Relaxed crystal structures

Zr2CuH (I-4m2), relaxed in r2SCAN:
{"group": "I-4m2", "cell": {"a": 3.31, "c": 11.132}, "sites": [["Zr", "4e", 0, 0, 0.3551], ["Cu", "2a", 0, 0, 0], ["H", "2c", 0, 0.5, 0.25]]}

PdCuH2 (P-4m2), relaxed in r2SCAN:
{"group": "P-4m2", "cell": {"a": 2.931, "c": 4.002}, "sites": [["Pd", "1a", 0, 0, 0], ["Cu", "1c", 0.5, 0.5, 0.5], ["H", "2g", 0, 0.5, 0.2603]]}

AgCuO2 (C2/m), relaxed in PBEsol:
{"group": "C2/m", "cell": {"a": 6.232, "b": 2.792, "c": 5.801, "beta": 109.84}, "sites": [["Cu", "2a", 0, 0, 0], ["Ag", "2d", 0, 0.5, 0.5], ["O", "4i", 0.6341, 0, 0.2119]]}

TiCuBe2 (R-3m), relaxed in r2SCAN:
{"group": "R-3m", "cell": {"a": 4.585, "c": 22.07}, "sites": [["Ti", "3a", 0, 0, 0], ["Ti", "6c", 0, 0, 0.1432], ["Cu", "3b", 0, 0, 0.5], ["Cu", "6c", 0, 0, 0.334], ["Be", "18h", 0.5023, 0.4977, 0.0837]]}

RhCuBe2 (Fm-3m), relaxed in PBEsol:
{"group": "Fm-3m", "cell": {"a": 5.413}, "sites": [["Rh", "4a", 0, 0, 0], ["Cu", "4b", 0.5, 0.5, 0.5], ["Be", "8c", 0.25, 0.25, 0.25]]}

ScCuBe2 (R-3m), relaxed in r2SCAN:
{"group": "R-3m", "cell": {"a": 4.754, "c": 22.958}, "sites": [["Sc", "3a", 0, 0, 0], ["Sc", "6c", 0, 0, 0.1418], ["Cu", "3b", 0, 0, 0.5], ["Cu", "6c", 0, 0, 0.3333], ["Be", "18h", 0.4992, 0.5008, 0.0812]]}

FeCuBe2 (P4/mmm), relaxed in r2SCAN:
{"group": "P4/mmm", "cell": {"a": 2.501, "c": 6.113}, "sites": [["Fe", "1a", 0, 0, 0], ["Cu", "1b", 0, 0, 0.5], ["Be", "2h", 0.5, 0.5, 0.2538]]}

FeCuBe2 (P4/mmm), no spin, relaxed in r2SCAN:
{"group": "P4/mmm", "cell": {"a": 2.653, "c": 5.174}, "sites": [["Fe", "1a", 0, 0, 0], ["Cu", "1b", 0, 0, 0.5], ["Be", "2h", 0.5, 0.5, 0.2243]]}

RuCuBe2 (P4/mmm), relaxed in PBEsol:
{"group": "P4/mmm", "cell": {"a": 2.768, "c": 5.282}, "sites": [["Ru", "1a", 0, 0, 0], ["Cu", "1b", 0, 0, 0.5], ["Be", "2h", 0.5, 0.5, 0.2423]]}

ScCuBe2 (Cmcm), relaxed in r2SCAN:
{"group": "Cmcm", "cell": {"a": 3.934, "b": 8.702, "c": 5.967}, "sites": [["Sc", "4c", 0, 0.0843, 0.25], ["Cu", "4c", 0, 0.792, 0.25], ["Be", "8f", 0, 0.371, 0.0665]]}
